Relaxed structures from a DFT study of C on Si's site at the Frank partial of interstitial type in Si (Fd-3m)

They can include metastable forms and reference structures, such as a clean host or a free molecule. Learned potentials proposed many of the starting structures, and made any amorphous part.

The defect in the dipole's cell (CSi623, charge -2), relaxed in r2SCAN:
624
Lattice="20.0514 -20.3168 -0.0005 20.2121 20.3168 -0.0013 0 0 15.3992" pbc="T T T"
Si 25.351 -12.387 0.019
Si 18.624 -9.771 0.016
Si 14.094 -9.153 0.002
Si 20.877 -9.018 0.038
Si 14.129 -6.76 0.042
Si 25.564 6.767 0.042
Si 18.807 9.026 0.038
Si 25.597 9.159 0.002
Si 21.06 9.767 0.017
Si 14.342 12.41 0.02
Si 25.37 -10.042 0.058
Si 27.657 -9.507 0.101
Si 27.661 -7.121 0.118
Si 20.912 -6.665 0.078
Si 29.927 -6.53 0.129
Si 23.193 -5.974 0.099
Si 16.361 -5.89 0.066
Si 23.241 -3.598 0.139
Si 16.383 -3.51 0.118
Si 11.808 -2.803 0.119
Si 18.659 -2.734 0.128
Si 21.036 2.748 0.128
Si 27.897 2.811 0.114
Si 23.312 3.522 0.118
Si 16.453 3.612 0.14
Si 23.332 5.901 0.066
Si 16.498 5.988 0.099
Si 9.773 6.568 0.131
Si 18.778 6.674 0.078
Si 12.038 7.153 0.119
Si 12.038 9.536 0.102
Si 14.324 10.066 0.058
Si 29.951 -4.125 0.17
Si 25.529 -2.889 0.168
Si 18.712 -0.363 0.193
Si 20.985 0.376 0.192
Si 14.167 2.904 0.168
Si 9.754 4.17 0.175
Si 25.529 -0.472 0.278
Si 14.179 0.484 0.281
Si 11.92 -0.288 0.425
Si 27.79 0.304 0.415
Si 8.307 -1.342 1.473
Si 33.676 1.15 1.486
Si 31.387 1.346 1.479
Si 6.02 -1.141 1.597
Si 19.689 -19.145 1.724
Si 35.846 -1.934 1.727
Si 33.734 -1.104 1.655
Si 5.95 1.121 1.654
Si 3.839 1.953 1.739
Si 37.736 1.979 1.694
Si 22.091 18.348 1.728
Si 19.943 19.16 1.745
Si 17.532 -15.998 1.826
Si 19.732 -15.209 1.847
Si 6.41 -4.781 1.838
Si 8.525 -3.64 1.84
Si 31.172 3.639 1.846
Si 33.301 4.737 1.8
Si 33.275 7.077 1.845
Si 19.946 15.213 1.85
Si 22.143 16.004 1.831
Si 24.11 -16.063 1.867
Si 26.435 -13.249 1.943
Si 19.732 -12.876 1.893
Si 15.234 -12.237 1.88
Si 21.97 -12.148 1.916
Si 15.25 -9.874 1.92
Si 10.797 -9.571 1.892
Si 17.481 -9.02 1.944
Si 10.871 -7.198 1.887
Si 33.335 -4.707 1.886
Si 35.634 -4.234 1.868
Si 6.356 4.741 1.896
Si 28.829 7.188 1.879
Si 22.209 9.025 1.945
Si 28.899 9.563 1.885
Si 24.442 9.873 1.924
Si 17.711 12.169 1.911
Si 24.456 12.233 1.886
Si 19.953 12.882 1.895
Si 26.643 13.207 1.865
Si 13.254 13.28 1.939
Si 28.738 -10.431 2.03
Si 21.997 -9.811 1.959
Si 24.276 -9.182 1.984
Si 31.003 -7.477 2.038
Si 24.303 -6.818 2.021
Si 17.509 -6.655 1.986
Si 26.585 -6.197 2.047
Si 12.976 -6.015 1.97
Si 19.772 -5.883 2.006
Si 12.978 -3.584 2.034
Si 19.81 -3.519 2.048
Si 24.468 2.736 2.047
Si 19.885 3.531 2.049
Si 26.723 3.592 2.03
Si 19.92 5.895 2.007
Si 26.719 6.021 1.968
Si 13.107 6.217 2.047
Si 22.184 6.662 1.988
Si 15.388 6.835 2.021
Si 8.689 7.505 2.04
Si 15.413 9.199 1.985
Si 17.689 9.83 1.957
Si 10.954 10.458 2.03
Si 26.627 -3.791 2.083
Si 28.906 -3.138 2.135
Si 22.098 -2.791 2.067
Si 15.231 -2.724 2.05
Si 22.128 -0.415 2.122
Si 17.574 0.429 2.125
Si 17.598 2.805 2.068
Si 10.79 3.161 2.136
Si 13.069 3.809 2.083
Si 15.31 -0.33 2.179
Si 24.395 0.343 2.175
Si 28.818 -0.703 2.425
Si 10.878 0.723 2.426
Si 8.824 -0.066 3.336
Si 30.868 0.079 3.342
Si 5.041 -1.936 3.542
Si 34.628 1.933 3.497
Si 32.542 -1.578 3.578
Si 2.886 -1.163 3.643
Si 36.782 1.171 3.636
Si 7.143 1.595 3.578
Si 20.718 -18.347 3.662
Si 36.843 -1.141 3.656
Si 2.813 1.152 3.652
Si 34.49 4.22 3.741
Si 18.93 18.355 3.674
Si 20.811 -16.004 3.769
Si 23.032 -15.267 3.793
Si 16.442 -15.228 3.76
Si 23.063 -12.952 3.839
Si 16.403 -12.905 3.804
Si 18.62 -12.101 3.823
Si 11.949 -10.248 3.809
Si 14.096 -9.159 3.849
Si 9.723 -6.548 3.803
Si 5.201 -4.227 3.752
Si 9.75 -4.159 3.789
Si 32.253 -3.864 3.817
Si 7.438 3.881 3.818
Si 29.945 4.159 3.789
Si 29.974 6.542 3.8
Si 32.105 7.699 3.782
Si 27.754 10.226 3.813
Si 21.067 12.109 3.824
Si 27.814 12.59 3.793
Si 23.285 12.91 3.805
Si 16.622 12.965 3.839
Si 23.242 15.234 3.762
Si 16.652 15.278 3.795
Si 18.87 16.012 3.771
Si 25.345 -12.392 3.868
Si 25.365 -10.048 3.907
Si 18.631 -9.758 3.866
Si 20.882 -9.012 3.887
Si 14.13 -6.765 3.89
Si 20.914 -6.66 3.928
Si 23.194 -5.972 3.949
Si 16.361 -5.893 3.915
Si 23.333 5.9 3.916
Si 16.497 5.989 3.95
Si 18.777 6.676 3.927
Si 25.566 6.766 3.891
Si 18.806 9.028 3.886
Si 25.598 9.158 3.852
Si 21.059 9.767 3.866
Si 14.322 10.069 3.906
Si 14.34 12.414 3.866
Si 27.651 -9.515 3.952
Si 27.653 -7.133 3.969
Si 29.918 -6.547 3.98
Si 29.939 -4.15 4.025
Si 23.242 -3.597 3.99
Si 16.384 -3.512 3.967
Si 25.528 -2.888 4.018
Si 11.808 -2.805 3.969
Si 18.66 -2.735 3.978
Si 18.715 -0.363 4.042
Si 20.989 0.376 4.041
Si 21.038 2.748 3.977
Si 27.886 2.812 3.969
Si 14.167 2.904 4.018
Si 23.314 3.521 3.966
Si 16.453 3.613 3.99
Si 9.752 4.169 4.025
Si 9.772 6.567 3.981
Si 12.037 7.152 3.968
Si 12.037 9.536 3.951
Si 25.519 -0.47 4.133
Si 14.179 0.484 4.131
Si 11.92 -0.289 4.275
Si 27.776 0.303 4.277
Si 8.302 -1.342 5.321
Si 31.382 1.346 5.331
Si 6.015 -1.141 5.446
Si 33.742 -1.104 5.507
Si 5.927 1.121 5.502
Si 33.669 1.158 5.454
Si 19.722 -19.146 5.597
Si 35.848 -1.941 5.585
Si 3.81 1.951 5.587
Si 37.784 1.985 5.576
Si 22.09 18.346 5.577
Si 19.942 19.159 5.595
Si 24.103 -16.066 5.716
Si 17.54 -15.99 5.682
Si 19.738 -15.205 5.701
Si 13.055 -13.215 5.715
Si 19.735 -12.872 5.745
Si 15.236 -12.229 5.735
Si 10.807 -9.588 5.739
Si 10.876 -7.21 5.735
Si 6.407 -4.782 5.687
Si 33.335 -4.725 5.746
Si 35.631 -4.241 5.716
Si 8.522 -3.64 5.689
Si 31.169 3.642 5.69
Si 6.35 4.739 5.745
Si 33.288 4.773 5.683
Si 28.827 7.197 5.737
Si 28.899 9.568 5.74
Si 24.455 12.233 5.735
Si 19.953 12.882 5.745
Si 26.643 13.204 5.714
Si 19.949 15.214 5.701
Si 22.145 16.003 5.682
Si 26.431 -13.251 5.793
Si 21.972 -12.146 5.767
Si 15.25 -9.869 5.773
Si 21.998 -9.809 5.81
Si 24.276 -9.182 5.835
Si 17.482 -9.017 5.795
Si 17.509 -6.653 5.837
Si 12.977 -6.02 5.819
Si 26.72 6.022 5.82
Si 22.184 6.663 5.837
Si 22.209 9.025 5.795
Si 15.412 9.203 5.835
Si 17.691 9.824 5.81
Si 24.442 9.873 5.773
Si 17.715 12.159 5.767
Si 13.254 13.267 5.794
Si 28.736 -10.435 5.88
Si 31.001 -7.483 5.89
Si 24.303 -6.818 5.871
Si 26.585 -6.198 5.898
Si 19.772 -5.882 5.857
Si 26.625 -3.791 5.935
Si 12.979 -3.587 5.883
Si 19.811 -3.518 5.899
Si 22.098 -2.79 5.918
Si 15.232 -2.726 5.899
Si 24.465 2.736 5.9
Si 17.599 2.805 5.917
Si 19.885 3.533 5.898
Si 26.718 3.592 5.884
Si 13.069 3.809 5.933
Si 19.92 5.898 5.856
Si 13.107 6.217 5.897
Si 15.388 6.838 5.871
Si 8.686 7.501 5.89
Si 10.952 10.453 5.881
Si 28.904 -3.144 5.988
Si 22.127 -0.414 5.976
Si 15.31 -0.331 6.027
Si 24.393 0.344 6.033
Si 17.574 0.429 5.974
Si 10.79 3.161 5.985
Si 28.818 -0.709 6.281
Si 10.878 0.723 6.275
Si 8.824 -0.065 7.179
Si 30.869 0.076 7.198
Si 5.04 -1.935 7.393
Si 32.547 -1.578 7.429
Si 7.142 1.595 7.415
Si 20.714 -18.347 7.543
Si 2.884 -1.163 7.494
Si 36.849 -1.14 7.509
Si 2.81 1.152 7.519
Si 36.782 1.172 7.494
Si 34.625 1.929 7.465
Si 18.933 18.355 7.526
Si 20.812 -16.003 7.623
Si 23.033 -15.266 7.644
Si 16.443 -15.226 7.615
Si 9.723 -6.549 7.648
Si 5.201 -4.227 7.603
Si 9.75 -4.16 7.634
Si 29.947 4.157 7.639
Si 34.489 4.224 7.605
Si 27.814 12.59 7.645
Si 23.242 15.235 7.614
Si 16.652 15.277 7.644
Si 18.87 16.012 7.621
Si 23.064 -12.951 7.69
Si 16.404 -12.904 7.657
Si 25.346 -12.391 7.719
Si 18.621 -12.1 7.675
Si 11.948 -10.246 7.672
Si 18.631 -9.758 7.717
Si 14.096 -9.159 7.704
Si 20.883 -9.011 7.738
Si 14.13 -6.764 7.742
Si 32.256 -3.863 7.671
Si 7.438 3.881 7.665
Si 29.976 6.541 7.653
Si 25.565 6.767 7.741
Si 32.104 7.702 7.655
Si 18.805 9.029 7.74
Si 25.598 9.158 7.701
Si 21.059 9.767 7.716
Si 27.755 10.225 7.668
Si 21.067 12.109 7.674
Si 14.339 12.414 7.724
Si 23.285 12.911 7.656
Si 16.622 12.964 7.69
Si 25.366 -10.047 7.758
Si 27.652 -9.514 7.802
Si 27.654 -7.13 7.819
Si 20.915 -6.659 7.779
Si 29.919 -6.545 7.832
Si 23.196 -5.971 7.8
Si 16.361 -5.892 7.766
Si 23.244 -3.595 7.841
Si 16.383 -3.512 7.818
Si 11.808 -2.805 7.817
Si 18.659 -2.735 7.828
Si 21.036 2.748 7.828
Si 27.889 2.812 7.818
Si 23.312 3.522 7.818
Si 16.453 3.613 7.839
Si 23.333 5.901 7.766
Si 16.497 5.989 7.798
Si 9.772 6.566 7.83
Si 18.777 6.676 7.779
Si 12.037 7.151 7.819
Si 12.037 9.535 7.802
Si 14.322 10.069 7.76
Si 29.943 -4.146 7.879
Si 25.531 -2.884 7.87
Si 18.712 -0.363 7.892
Si 20.984 0.377 7.891
Si 14.167 2.904 7.867
Si 9.752 4.168 7.875
Si 25.528 -0.466 7.988
Si 14.179 0.484 7.98
Si 11.921 -0.289 8.123
Si 27.792 0.305 8.138
Si 8.306 -1.342 9.167
Si 31.399 1.337 9.189
Si 6.019 -1.141 9.293
Si 5.948 1.121 9.349
Si 35.856 -1.936 9.438
Si 33.747 -1.109 9.358
Si 33.678 1.15 9.433
Si 3.838 1.953 9.432
Si 22.09 18.348 9.429
Si 19.941 19.16 9.449
Si 19.683 -19.144 9.471
Si 17.534 -15.993 9.538
Si 6.41 -4.78 9.536
Si 8.525 -3.64 9.536
Si 37.729 1.982 9.457
Si 31.173 3.631 9.535
Si 22.142 16.004 9.533
Si 24.11 -16.063 9.565
Si 19.735 -15.207 9.554
Si 13.062 -13.235 9.582
Si 26.435 -13.249 9.643
Si 19.733 -12.874 9.597
Si 15.236 -12.235 9.59
Si 21.972 -12.145 9.618
Si 15.251 -9.872 9.627
Si 10.797 -9.572 9.589
Si 17.481 -9.019 9.646
Si 10.872 -7.199 9.584
Si 33.337 -4.705 9.608
Si 35.636 -4.235 9.565
Si 6.356 4.741 9.594
Si 33.299 4.745 9.557
Si 28.83 7.186 9.594
Si 22.209 9.025 9.644
Si 28.9 9.561 9.594
Si 24.442 9.873 9.623
Si 17.711 12.169 9.624
Si 24.456 12.233 9.584
Si 19.953 12.882 9.596
Si 26.643 13.207 9.564
Si 13.254 13.281 9.65
Si 19.946 15.214 9.552
Si 28.738 -10.432 9.731
Si 21.999 -9.808 9.66
Si 24.278 -9.178 9.685
Si 31.004 -7.479 9.741
Si 24.308 -6.813 9.721
Si 17.509 -6.654 9.688
Si 26.591 -6.189 9.748
Si 12.976 -6.016 9.669
Si 19.772 -5.883 9.707
Si 12.978 -3.584 9.733
Si 19.81 -3.518 9.749
Si 15.231 -2.724 9.749
Si 19.885 3.532 9.749
Si 26.72 3.594 9.733
Si 19.92 5.896 9.706
Si 26.718 6.021 9.67
Si 13.107 6.217 9.747
Si 22.184 6.663 9.687
Si 15.388 6.836 9.72
Si 8.689 7.504 9.74
Si 15.413 9.2 9.685
Si 17.689 9.831 9.663
Si 10.954 10.456 9.731
Si 26.636 -3.778 9.786
Si 28.92 -3.124 9.841
Si 22.097 -2.79 9.768
Si 22.123 -0.414 9.824
Si 17.573 0.429 9.824
Si 24.465 2.737 9.75
Si 17.598 2.805 9.767
Si 10.79 3.16 9.835
Si 13.069 3.809 9.782
Si 15.31 -0.33 9.877
Si 24.386 0.345 9.879
Si 10.88 0.722 10.124
Si 28.86 -0.681 10.159
Si 8.827 -0.069 11.031
Si 30.929 0.117 11.099
Si 5.046 -1.937 11.241
Si 32.591 -1.54 11.311
Si 2.892 -1.164 11.342
Si 7.149 1.595 11.27
Si 20.75 -18.345 11.374
Si 36.862 -1.141 11.364
Si 2.838 1.151 11.356
Si 36.725 1.165 11.389
Si 18.943 18.351 11.381
Si 20.822 -16.002 11.471
Si 16.422 -15.267 11.475
Si 23.04 -15.263 11.493
Si 16.391 -12.933 11.51
Si 23.068 -12.948 11.539
Si 18.61 -12.115 11.526
Si 11.942 -10.232 11.514
Si 9.722 -6.545 11.499
Si 5.204 -4.227 11.451
Si 9.75 -4.157 11.486
Si 32.274 -3.828 11.542
Si 7.44 3.881 11.516
Si 29.968 4.125 11.501
Si 34.469 4.136 11.491
Si 29.978 6.52 11.511
Si 32.09 7.72 11.493
Si 27.752 10.229 11.516
Si 21.068 12.108 11.523
Si 27.813 12.593 11.493
Si 23.286 12.909 11.504
Si 16.619 12.983 11.549
Si 23.245 15.233 11.461
Si 16.642 15.303 11.508
Si 18.869 16.011 11.475
Si 25.35 -12.387 11.568
Si 25.37 -10.042 11.607
Si 18.626 -9.768 11.567
Si 14.094 -9.154 11.552
Si 20.879 -9.016 11.588
Si 14.129 -6.761 11.591
Si 20.913 -6.663 11.628
Si 23.194 -5.972 11.649
Si 16.361 -5.891 11.616
Si 34.507 1.803 11.573
Si 23.332 5.901 11.616
Si 16.497 5.988 11.649
Si 18.777 6.674 11.628
Si 25.564 6.767 11.591
Si 18.806 9.026 11.588
Si 25.597 9.158 11.551
Si 21.059 9.767 11.566
Si 14.324 10.067 11.608
Si 14.341 12.412 11.57
Si 27.657 -9.507 11.652
Si 27.662 -7.121 11.669
Si 29.928 -6.533 11.679
Si 29.957 -4.13 11.728
Si 23.243 -3.596 11.689
Si 16.383 -3.51 11.667
Si 25.53 -2.882 11.719
Si 11.808 -2.803 11.668
Si 18.658 -2.734 11.678
Si 18.712 -0.363 11.742
Si 20.985 0.376 11.742
Si 21.036 2.748 11.678
Si 27.89 2.818 11.67
Si 14.167 2.904 11.717
Si 23.312 3.522 11.668
Si 16.453 3.613 11.689
Si 9.754 4.169 11.724
Si 9.773 6.568 11.68
Si 12.039 7.152 11.668
Si 12.039 9.536 11.652
Si 25.517 -0.465 11.831
Si 14.179 0.484 11.83
Si 11.921 -0.289 11.974
Si 27.774 0.322 11.973
Si 8.306 -1.342 13.02
Si 6.019 -1.141 13.145
Si 31.774 1.352 13.087
Si 33.756 -0.823 13.207
Si 5.948 1.122 13.201
C 33.691 1.091 13.169
Si 19.755 -19.154 13.298
Si 35.806 -1.859 13.286
Si 3.836 1.953 13.284
Si 37.821 1.964 13.277
Si 22.104 18.341 13.278
Si 19.96 19.153 13.297
Si 24.111 -16.063 13.415
Si 17.555 -16.011 13.381
Si 19.745 -15.206 13.4
Si 13.055 -13.17 13.419
Si 19.736 -12.875 13.445
Si 15.24 -12.219 13.435
Si 10.798 -9.572 13.439
Si 10.872 -7.199 13.434
Si 6.41 -4.781 13.386
Si 33.335 -4.724 13.448
Si 35.604 -4.175 13.414
Si 8.525 -3.64 13.388
Si 31.246 3.625 13.382
Si 6.356 4.741 13.445
Si 33.291 4.832 13.381
Si 28.824 7.194 13.435
Si 28.899 9.567 13.439
Si 24.456 12.233 13.434
Si 19.954 12.881 13.445
Si 26.643 13.207 13.414
Si 19.951 15.212 13.401
Si 22.149 15.998 13.382
Si 26.436 -13.248 13.492
Si 21.974 -12.144 13.467
Si 15.253 -9.861 13.474
Si 22 -9.808 13.509
Si 24.279 -9.177 13.534
Si 17.483 -9.015 13.495
Si 17.51 -6.652 13.537
Si 12.976 -6.015 13.519
Si 26.716 6.022 13.52
Si 22.183 6.663 13.537
Si 22.209 9.025 13.494
Si 15.414 9.2 13.535
Si 17.691 9.826 13.51
Si 24.442 9.873 13.473
Si 17.714 12.163 13.468
Si 13.256 13.267 13.495
Si 28.739 -10.431 13.58
Si 31.004 -7.478 13.589
Si 24.309 -6.812 13.57
Si 26.592 -6.187 13.596
Si 19.772 -5.882 13.556
Si 26.637 -3.777 13.633
Si 12.978 -3.583 13.583
Si 19.81 -3.518 13.598
Si 22.097 -2.79 13.617
Si 15.231 -2.724 13.599
Si 24.465 2.736 13.6
Si 17.598 2.805 13.617
Si 19.885 3.532 13.598
Si 26.719 3.594 13.585
Si 13.07 3.809 13.632
Si 19.92 5.896 13.556
Si 13.107 6.217 13.597
Si 15.389 6.836 13.57
Si 8.689 7.505 13.59
Si 10.954 10.458 13.58
Si 28.916 -3.112 13.68
Si 22.124 -0.415 13.675
Si 15.309 -0.33 13.728
Si 24.388 0.344 13.73
Si 17.573 0.429 13.674
Si 10.791 3.161 13.685
Si 28.851 -0.663 13.947
Si 10.88 0.723 13.974
Si 34.511 1.793 14.806
Si 8.828 -0.068 14.882
Si 30.902 0.128 14.861
Si 5.046 -1.937 15.093
Si 32.566 -1.533 15.093
Si 36.72 1.166 15.139
Si 7.149 1.595 15.121
Si 20.754 -18.345 15.229
Si 2.892 -1.164 15.195
Si 36.864 -1.139 15.205
Si 2.841 1.15 15.213
Si 34.472 4.103 15.24
Si 18.944 18.35 15.223
Si 20.822 -16.002 15.321
Si 16.417 -15.276 15.299
Si 23.04 -15.262 15.344
Si 9.722 -6.545 15.35
Si 5.205 -4.228 15.302
Si 9.75 -4.157 15.337
Si 32.266 -3.826 15.347
Si 29.976 4.131 15.321
Si 29.979 6.526 15.341
Si 32.089 7.725 15.347
Si 27.813 12.593 15.343
Si 23.245 15.233 15.314
Si 16.64 15.303 15.33
Si 18.868 16.01 15.319
Si 16.388 -12.939 15.351
Si 23.069 -12.947 15.389
Si 18.608 -12.119 15.372
Si 11.941 -10.229 15.368
Si 7.44 3.881 15.366
Si 27.752 10.229 15.363
Si 21.069 12.108 15.374
Si 23.286 12.909 15.356
Si 16.618 12.983 15.381
